Relaxed point defects in SrBiTh2GeSb (P3m1)

Each is one defect in a periodic cell, named by the atoms that it adds and removes. Nearby atoms may have rearranged, and its site needn't be the most stable one. Unless it was free, the lattice is the bulk crystal's, which may come from another functional.

One Sr vacancy (Bi9Ge9Sb9Sr8Th18), relaxed in r2SCAN+rVV10:
53
Lattice="13.4575 0 0 -6.7288 11.6545 0 6.7288 3.8848 11.301" pbc="T T T"
Sr 0 7.77 -0.001
Bi 2.15 1.241 2.109
Bi 11.308 1.241 2.109
Bi 6.729 1.288 2.094
Bi 0 5.181 2.114
Bi 4.479 5.183 2.094
Bi 8.978 5.183 2.094
Bi -2.241 9.064 2.114
Bi 2.241 9.064 2.114
Bi 6.729 9.172 2.109
Th 4.466 2.578 3.989
Th 8.992 2.578 3.989
Th 13.458 2.594 4.038
Th 2.246 6.473 4.024
Th 6.729 6.498 3.989
Th 11.212 6.473 4.024
Th 0 10.363 4.024
Th 4.482 10.357 4.038
Th 8.975 10.357 4.038
Ge 6.729 3.885 5.659
Ge 11.213 3.886 5.703
Ge 15.702 3.886 5.703
Ge 4.486 7.767 5.703
Ge 8.972 7.767 5.703
Ge 13.458 7.77 5.708
Ge 2.241 11.656 5.703
Ge 6.729 11.655 5.734
Ge 11.217 11.656 5.703
Th 4.494 5.175 7.426
Th 8.964 5.175 7.426
Th 13.458 5.179 7.42
Th 2.244 9.065 7.42
Th 6.729 9.053 7.448
Th 11.214 9.065 7.42
Th 0 12.959 7.426
Th 4.476 12.955 7.448
Th 8.982 12.955 7.448
Sb 6.729 6.429 9.203
Sb 11.214 6.474 9.229
Sb 15.701 6.474 9.229
Sb 4.477 10.354 9.249
Sb 8.981 10.354 9.249
Sb 13.458 10.361 9.229
Sb 2.203 14.268 9.203
Sb 6.729 14.255 9.249
Sb 11.255 14.268 9.203
Sr 11.153 3.882 11.292
Sr 15.762 3.882 11.292
Sr 4.519 7.718 11.292
Sr 8.939 7.718 11.292
Sr 13.458 7.77 11.291
Sr 2.215 11.709 11.292
Sr 11.243 11.709 11.292

One Th vacancy (Bi9Ge9Sb9Sr9Th17), relaxed in r2SCAN+rVV10:
53
Lattice="13.4575 0 0 -6.7288 11.6545 0 6.7288 3.8848 11.301" pbc="T T T"
Sr -2.23 3.886 0.018
Sr 6.716 3.886 0.018
Sr -0.045 7.851 0.016
Sr 4.532 7.851 0.016
Sr -2.225 11.655 0.01
Sr 6.712 11.655 0.01
Sr 2.243 3.753 0.116
Bi 0.021 5.197 2.078
Bi 4.466 5.197 2.078
Bi 8.972 5.163 2.115
Bi -2.245 9.049 2.111
Bi 6.731 9.049 2.111
Bi 2.243 9.1 2.098
Bi 2.243 1.243 2.19
Bi 6.691 1.321 2.176
Bi 11.253 1.321 2.176
Th 6.72 6.443 4.009
Th 11.224 6.443 4.009
Th 2.243 6.51 4.017
Th 8.972 10.293 4.042
Th -0.01 10.368 4.042
Th 4.497 10.368 4.042
Th 4.423 2.649 4.105
Th 8.972 2.588 4.057
Th 13.52 2.649 4.105
Ge 6.711 3.882 5.731
Ge 11.233 3.882 5.731
Ge 2.243 4.059 5.667
Ge 8.972 7.67 5.688
Ge 4.495 7.787 5.716
Ge 13.449 7.787 5.716
Ge 6.709 11.569 5.674
Ge 11.235 11.569 5.674
Ge 2.243 11.655 5.728
Th 6.709 8.986 7.313
Th 11.235 8.986 7.313
Sb 8.972 11.624 7.256
Th 8.972 5.174 7.431
Th 2.243 9.087 7.435
Th 4.466 5.157 7.463
Th 13.478 5.157 7.463
Th -0.018 12.981 7.491
Th 4.505 12.981 7.491
Sb 4.568 10.331 9.225
Sb 13.376 10.331 9.225
Sb 6.758 14.242 9.204
Sb 11.186 14.242 9.204
Sb 6.764 6.53 9.257
Sb 11.18 6.53 9.257
Sb 15.701 6.512 9.255
Sb 2.243 14.246 9.266
Sr 15.701 3.926 11.29
Sr 15.701 11.625 11.293

One Ge vacancy (Bi9Ge8Sb9Sr9Th18), relaxed in r2SCAN+rVV10:
53
Lattice="13.4575 0 0 -6.7288 11.6545 0 6.7288 3.8848 11.301" pbc="T T T"
Sr 4.494 0.013 0.002
Sr 8.964 0.013 0.002
Sr 2.258 3.885 0.002
Sr 6.729 3.885 0.002
Sr 11.2 3.885 0.002
Sr 4.493 7.757 0.002
Sr 8.965 7.757 0.002
Sr 6.729 11.655 0.032
Bi 6.729 1.29 2.118
Bi 0 5.194 2.106
Bi 4.481 5.182 2.118
Bi 8.976 5.182 2.118
Bi -2.231 9.058 2.106
Bi 2.231 9.058 2.106
Bi 2.215 1.279 2.166
Bi 11.242 1.279 2.166
Bi 6.729 9.097 2.166
Th 4.496 2.596 4.03
Th 8.961 2.596 4.03
Th 13.458 2.699 3.998
Th 2.246 6.473 4.04
Th 6.729 6.463 4.03
Th 11.212 6.473 4.04
Th 4.391 10.305 3.998
Th 9.066 10.305 3.998
Th 0 10.363 4.04
Ge 6.729 3.885 5.716
Ge 11.218 3.877 5.715
Ge 15.697 3.877 5.715
Ge 4.491 7.777 5.715
Ge 8.967 7.777 5.715
Ge 13.458 7.77 5.716
Ge 2.251 11.655 5.715
Ge 11.206 11.655 5.715
Th 4.485 5.18 7.408
Th 8.973 5.18 7.408
Th 13.458 5.192 7.412
Th 6.729 8.956 7.444
Th 2.233 9.059 7.412
Th 11.225 9.059 7.412
Th 0 12.948 7.408
Th 4.392 13.004 7.444
Th 9.065 13.004 7.444
Sb 11.21 6.472 9.242
Sb 15.705 6.472 9.242
Sb 4.514 10.376 9.192
Sb 8.944 10.376 9.192
Sb 13.458 10.365 9.242
Sb 6.729 14.212 9.192
Sb 6.729 6.465 9.254
Sb 2.235 14.249 9.254
Sb 11.223 14.249 9.254
Sr 6.729 11.655 11.268

One Bi vacancy (Bi8Ge9Sb9Sr9Th18), relaxed in r2SCAN+rVV10:
53
Lattice="13.4575 0 0 -6.7288 11.6545 0 6.7288 3.8848 11.301" pbc="T T T"
Sr 8.972 0.004 0.004
Sr -0.004 7.768 0.004
Sr 4.489 7.768 0.004
Bi 6.66 1.311 2.119
Bi 11.284 1.311 2.119
Bi 0.021 5.112 2.119
Bi 4.465 5.112 2.119
Bi 8.972 5.18 2.117
Bi -2.291 9.116 2.119
Bi 2.243 9.065 2.122
Bi 6.777 9.116 2.119
Th 8.972 2.578 4.013
Th 2.243 6.474 4.03
Th 6.718 6.481 4.013
Th 11.225 6.481 4.013
Th 0 10.36 4.03
Th 4.486 10.36 4.03
Th 4.572 2.64 4.149
Th 13.372 2.64 4.149
Th 8.972 10.26 4.149
Ge 6.738 3.89 5.711
Ge 11.205 3.89 5.711
Ge 15.7 3.874 5.691
Ge 4.493 7.766 5.71
Ge 8.972 7.759 5.711
Ge 13.45 7.766 5.71
Ge 2.243 11.663 5.71
Ge 6.738 11.66 5.691
Ge 11.205 11.66 5.691
Th 4.483 5.194 7.419
Th 8.972 5.18 7.415
Th 13.461 5.194 7.419
Th 2.243 9.065 7.405
Th 6.715 9.06 7.419
Th 11.228 9.06 7.419
Th 0.011 12.94 7.419
Th 4.475 12.94 7.419
Th 8.972 12.949 7.381
Sb 15.7 6.472 9.235
Sb 4.488 10.361 9.235
Sb 8.972 10.38 9.224
Sb 13.455 10.361 9.235
Sb 6.746 14.234 9.224
Sb 11.197 14.234 9.224
Sb 6.742 6.467 9.257
Sb 11.201 6.467 9.257
Sb 2.243 14.26 9.257
Sr 8.972 7.861 11.215
Sr 4.565 15.494 11.215
Sr 13.378 15.494 11.215
Sr 4.481 7.773 11.297
Sr 13.462 7.773 11.297
Sr 2.243 11.649 11.297

One Sb vacancy (Bi9Ge9Sb8Sr9Th18), relaxed in r2SCAN+rVV10:
53
Lattice="13.4575 0 0 -6.7288 11.6545 0 6.7288 3.8848 11.301" pbc="T T T"
Sr 2.246 3.887 -0.001
Sr 6.729 3.888 0.005
Sr 11.211 3.887 -0.001
Sr 4.489 7.768 0.005
Sr 8.969 7.768 0.005
Sr 6.729 11.651 -0.001
Sr 4.415 0.041 0.074
Sr 9.043 0.041 0.074
Sr 0 7.688 0.074
Bi 2.226 1.305 2.134
Bi 6.729 1.279 2.106
Bi 11.231 1.305 2.134
Bi 0 5.161 2.134
Bi 4.485 5.179 2.124
Bi 8.973 5.179 2.124
Bi -2.229 9.073 2.106
Bi 2.229 9.073 2.106
Bi 6.729 9.066 2.124
Th 4.496 2.6 4.022
Th 8.962 2.6 4.022
Th 2.257 6.479 4.022
Th 6.729 6.475 4.039
Th 11.201 6.479 4.022
Th 4.489 10.346 4.022
Th 8.968 10.346 4.022
Th 0 10.36 4.029
Th 13.458 2.59 4.06
Ge 6.729 3.877 5.717
Ge 11.226 3.878 5.741
Ge 15.689 3.878 5.741
Ge 4.479 7.774 5.717
Ge 8.979 7.774 5.717
Ge 13.458 7.772 5.724
Ge 2.241 11.653 5.724
Ge 6.729 11.668 5.741
Ge 11.217 11.653 5.724
Th 13.458 5.271 7.312
Th 4.407 12.904 7.312
Th 9.05 12.904 7.312
Th 4.485 5.179 7.416
Th 8.972 5.179 7.416
Th 2.25 9.061 7.429
Th 6.729 9.066 7.416
Th 11.208 9.061 7.429
Th 0 12.957 7.429
Sb 11.253 6.433 9.239
Sb 15.662 6.433 9.239
Sb 6.729 6.475 9.237
Sb 4.503 10.413 9.239
Sb 8.955 10.413 9.239
Sb 13.458 10.36 9.244
Sb 2.298 14.232 9.239
Sb 11.16 14.232 9.239
